Relaxed structures from a DFT study of these cases:
- HfI4 adsorbed on a full inhibitor layer of butylphosphonic acid (bound by BuPO3H2 + OH* → PC4H10O3* + H2O; 3.3 per nm²) on amorphous HfO2 with 6.7 OH per nm²
- the reaction [C4H10O3P]H* + HfI4 → [C4H10O3P]HfI3* + HI at a full inhibitor layer of butylphosphonic acid (bound by BuPO3H2 + OH* → PC4H10O3* + H2O; 3.3 per nm²) on amorphous HfO2 with 6.7 OH per nm²
- the reaction O-H* + HfI4 → O-HfI3* + HI at a full inhibitor layer of butylphosphonic acid (bound by BuPO3H2 + OH* → PC4H10O3* + H2O; 3.3 per nm²) on amorphous HfO2 with 6.7 OH per nm²
- HfI4 adsorbed on a full inhibitor layer of butylphosphonic acid (bound by BuPO3H2 + OH* → PC4H10O3* + H2O; 3.3 per nm²), less one molecule per cell, on amorphous HfO2 with 6.7 OH per nm²
- the reaction [C4H9O3P]H* + HfI4 → [C4H9O3P]HfI3* + HI at a full inhibitor layer of butylphosphonic acid (bound by BuPO3H2 + OH* → PC4H10O3* + H2O; 3.3 per nm²), less one molecule per cell, on amorphous HfO2 with 6.7 OH per nm²
- the reaction O-H* + HfI4 → O-HfI3* + HI at a full inhibitor layer of butylphosphonic acid (bound by BuPO3H2 + OH* → PC4H10O3* + H2O; 3.3 per nm²), less one molecule per cell, on amorphous HfO2 with 6.7 OH per nm²

They can include metastable forms and reference structures, such as a clean host or a free molecule. Learned potentials proposed many of the starting structures, and made any amorphous part.

A slab (C12H40Hf29I3O69P3), relaxed in r2SCAN+rVV10 with the first 49 atoms held:
156
Lattice="11.0452 0 0 -0.3012 10.8186 0 0 0 32.5" pbc="T T F"
H 3.936 6.808 6
O 4.147 7.473 6.655
H 0.503 1.544 7.021
H 2.618 3.776 7.005
O 1.034 0.885 7.479
O 1.971 3.436 7.627
H 6.892 8.544 7.691
O 1.544 9.102 7.869
O 9.528 8.735 8.066
Hf 3.057 7.979 8.209
H 4.377 10.627 8.22
O 2.018 6.307 8.3
O 4.565 9.685 8.312
O 6.901 8.257 8.61
Hf -0.088 9.996 8.559
O 10.165 4.413 8.75
Hf 2.333 1.742 8.914
O 4.261 1.958 8.916
Hf 1.026 4.792 8.981
H 6.879 6.044 8.958
O 9.872 0.572 9.287
O 6.962 5.309 9.578
O 7.571 2.533 9.751
Hf 8.725 8.243 9.782
O 1.72 0.124 9.932
Hf 5.617 9.168 10.042
O 1.548 3.061 10.13
Hf 8.717 4.309 10.109
O 3.958 7.954 10.117
Hf 5.618 2.347 10.356
O 9.403 6.454 10.389
O 10.53 9.066 10.431
O 5.564 0.263 10.567
Hf 8.797 1.012 10.78
O 7.66 9.826 10.836
O 0.983 5.385 10.872
O 5.046 4.194 10.951
O 6.887 7.56 10.973
O 9.74 2.813 11.216
Hf 6.206 5.764 11.69
O 1.466 8.172 11.661
Hf 0.733 10.249 11.7
Hf -0.152 6.857 11.828
Hf 0.517 3.438 11.92
O 7.726 4.499 11.956
O 4.279 2.079 12.061
O 6.846 1.814 12.203
Hf 3.387 7.977 12.179
O 5.192 9.052 12.168
O 9.954 0.155 12.256
O 0.987 1.456 12.312
O 4.2 6.096 12.36
O 2.817 10.146 12.566
Hf 5.161 0.306 12.668
O 10.362 5.027 12.66
Hf 7.39 8.697 12.739
Hf 4.015 4.009 12.764
O 9.402 8.084 12.771
O 2.128 3.772 13.188
O 6.755 6.865 13.399
O 6.699 10.457 13.498
Hf 7.449 3.089 13.644
O 0.446 9.875 13.688
O 0.4 6.875 13.935
Hf 10.821 1.05 13.956
O 5.631 4.11 13.953
O 8.877 1.747 14.206
O -0.003 3.112 14.218
O 3.106 8.051 14.241
O 4.396 0.269 14.549
O 8.225 4.84 14.507
Hf 10.232 5.078 14.704
Hf 10.175 8.545 14.725
Hf 2.256 10.084 14.707
O 7.935 8.731 14.842
O 1.628 1.113 15.028
O 3.268 5.131 15.025
Hf 7.937 0.156 15.14
O 6.571 1.818 15.122
H 4.773 7.067 15.054
Hf 1.854 3.309 15.261
Hf 7.455 6.618 15.293
Hf 1.944 6.82 15.398
O 9.661 10.502 15.38
O 3.789 2.746 15.632
O 5.352 6.614 15.686
O 9.486 6.821 15.654
O 0.91 5.093 15.804
O 0.965 8.622 15.793
Hf 4.952 4.497 16.026
Hf 4.969 1.191 16.296
O 9.612 3.962 16.545
O 6.257 10.574 16.635
H 10.14 0.815 16.747
O 6.884 5.13 16.691
O 3.234 10.172 16.681
H 7.538 4.438 16.873
O 0.773 2.779 17.083
H 6.274 9.731 17.108
O 9.615 1.514 17.195
O 5.723 2.885 17.314
O 2.669 7.033 17.336
P 10.332 2.941 17.396
O 7.136 7.735 17.381
O 4.014 4.946 17.808
H 6.459 7.169 17.795
H 1.193 0.699 17.92
H 0.845 9.753 17.897
H 7.864 7.733 18.02
O 4.008 1.092 18.246
H 5.383 2.97 18.213
P 2.981 10.567 18.17
P 3.423 6.227 18.387
C 1.226 10.62 18.45
H 7.931 2.683 18.783
H 8.175 4.415 18.909
O 4.591 7.064 18.992
C 9.987 3.267 19.123
O 3.606 9.547 19.137
C 8.478 3.454 19.336
H 1.508 5.212 19.261
H 10.543 4.153 19.442
H 10.36 2.415 19.701
C 2.331 5.772 19.72
C 0.755 10.615 19.902
H 10.704 10.657 19.895
I 6.697 10.739 19.952
H 1.907 6.691 20.139
H 1.479 1.888 20.216
Hf 5.004 8.589 20.229
H 3.391 4.005 20.361
H 6.16 4.397 20.372
H 1.021 9.662 20.373
H 6.036 2.635 20.508
C 1.597 0.939 20.754
C 8.041 3.414 20.795
C 3.037 4.946 20.796
H 2.676 0.811 20.901
C 6.525 3.522 20.915
H 3.931 5.479 21.14
I 7.27 7.128 21.062
H 8.388 2.484 21.259
H 8.518 4.235 21.342
H 1.296 4.045 21.688
H 10.864 1.171 21.972
H 6.209 3.628 21.954
C 2.15 4.658 22
C 0.891 0.995 22.101
H 1.735 5.6 22.375
I 3.581 8.582 22.528
H 1.004 0.048 22.634
H 1.287 1.785 22.738
H 3.364 3.025 22.751
C 2.927 3.962 23.107
H 3.746 4.595 23.457
H 2.292 3.733 23.965
